Relaxed surfaces of AlTaFeOs (F-43m)

Miller indices refer to the conventional cell with roughly a = 6.0 Å. A slab's termination, or an adsorbate's site, needn't be the most stable one. Unless it was free, the lattice is the bulk crystal's, which may come from another functional.

A (110) slab (7 Al, 7 Fe, 7 Os and 7 Ta atoms), relaxed in r2SCAN:
28
Lattice="4.2819 0 0 0 6.0555 0 0 0 27.7457" pbc="T T F"
Al 0 0.024 7.349
Ta 0 3.023 7.467
Os 2.141 4.6 7.523
Fe 2.141 1.445 7.587
Ta 2.141 0.004 9.585
Os 0 1.529 9.587
Al 2.141 3.039 9.57
Fe 0 4.515 9.571
Fe 2.141 1.513 11.741
Ta 0 3.024 11.727
Os 2.141 4.536 11.738
Al 0 6.053 11.735
Ta 2.141 0 13.873
Os 0 1.514 13.873
Al 2.141 3.027 13.873
Fe 0 4.542 13.873
Fe 2.141 1.513 16.004
Ta 0 3.024 16.019
Os 2.141 4.536 16.008
Al 0 6.053 16.01
Ta 2.141 0.004 18.161
Os 0 1.529 18.159
Al 2.141 3.039 18.175
Fe 0 4.515 18.175
Fe 2.141 1.445 20.159
Os 2.141 4.6 20.222
Ta 0 3.023 20.278
Al 0 0.024 20.396

A (111) slab (4 Al, 4 Fe, 4 Os and 4 Ta atoms), relaxed in r2SCAN with the first 6 atoms held:
16
Lattice="4.2819 0 0 -2.141 3.7082 0 0 0 28.0106" pbc="T T F"
Al 0 2.472 11.82
Os 2.141 1.236 12.694
Ta 0 0 13.568
Fe 0 2.472 14.442
Al 2.141 1.236 15.316
Os 0 0 16.19
Fe 2.141 1.236 7.73
Al 0 0 8.389
Os 0 2.472 9.177
Ta 2.141 1.236 10.062
Fe 0 0 10.982
Ta 0 2.472 17.05
Fe 2.141 1.236 17.987
Al 0 0 18.876
Os 0 2.472 19.642
Ta 2.141 1.236 20.409

A (331) slab (8 Al, 8 Fe, 8 Os and 8 Ta atoms), relaxed in r2SCAN with the first 12 atoms held:
32
Lattice="4.2819 0 0 2.141 9.3322 0 0 0 25.6665" pbc="T T F"
Os 2.141 5.403 10.923
Ta 4.282 3.929 11.27
Fe 2.141 2.456 11.618
Al 4.282 0.982 11.965
Os 4.282 8.841 12.312
Ta 2.141 7.368 12.66
Fe 4.282 5.894 13.007
Al 2.141 4.421 13.354
Os 4.282 2.947 13.702
Ta 2.141 1.474 14.049
Fe 0 0 14.396
Al 4.282 7.859 14.743
Fe 2.141 1.193 7.682
Al 2.141 9.269 7.818
Os 4.282 7.905 8.233
Ta 2.141 6.384 8.531
Fe 4.282 4.882 8.982
Al 2.141 3.433 9.122
Os 4.282 2 9.497
Ta 2.141 0.524 9.894
Fe 2.141 8.28 10.24
Al 4.282 6.871 10.569
Os 2.141 6.415 15.083
Ta 4.282 4.945 15.397
Fe 2.141 3.44 15.809
Al 4.282 1.945 16.196
Os 2.141 0.519 16.479
Ta 2.141 8.358 16.831
Fe 4.282 6.789 17.055
Al 2.141 5.548 17.629
Os 4.282 4.058 17.734
Ta 2.141 2.634 18.048

A (221) slab (11 Al, 11 Fe, 11 Os and 11 Ta atoms), relaxed in r2SCAN with the first 20 atoms held:
44
Lattice="4.2819 0 0 0 12.8457 0 0 0 26.5064" pbc="T T F"
Fe 2.141 2.855 10.982
Os 0 9.277 10.982
Al 0 1.427 11.487
Ta 2.141 7.85 11.487
Os 2.141 0 11.992
Fe 0 6.423 11.992
Al 2.141 4.996 12.496
Ta 0 11.418 12.496
Os 0 3.568 13.001
Fe 2.141 9.991 13.001
Ta 2.141 2.141 13.506
Al 0 8.564 13.506
Fe 0 0.714 14.01
Os 2.141 7.137 14.01
Ta 0 5.709 14.515
Al 2.141 12.132 14.515
Fe 2.141 4.282 15.019
Os 0 10.705 15.019
Al 0 2.855 15.524
Ta 2.141 9.277 15.524
Al 0 12.764 7.57
Os 2.141 11.362 8.064
Ta 0 9.899 8.509
Al 2.141 3.509 8.58
Os 0 2.088 9.043
Fe 2.141 8.458 9.144
Ta 2.141 0.697 9.384
Al 0 7.097 9.351
Os 2.141 5.788 9.942
Fe 0 12.026 10.01
Ta 0 4.32 10.377
Al 2.141 10.694 10.489
Os 2.141 1.396 16.072
Fe 0 7.852 16.054
Al 2.141 6.465 16.503
Ta 0 12.811 16.552
Fe 2.141 11.314 16.948
Os 0 5.05 17.071
Ta 2.141 3.602 17.431
Al 0 10.103 17.649
Fe 0 2.373 17.901
Os 2.141 8.641 17.944
Ta 0 7.244 18.437
Fe 2.141 5.711 18.775
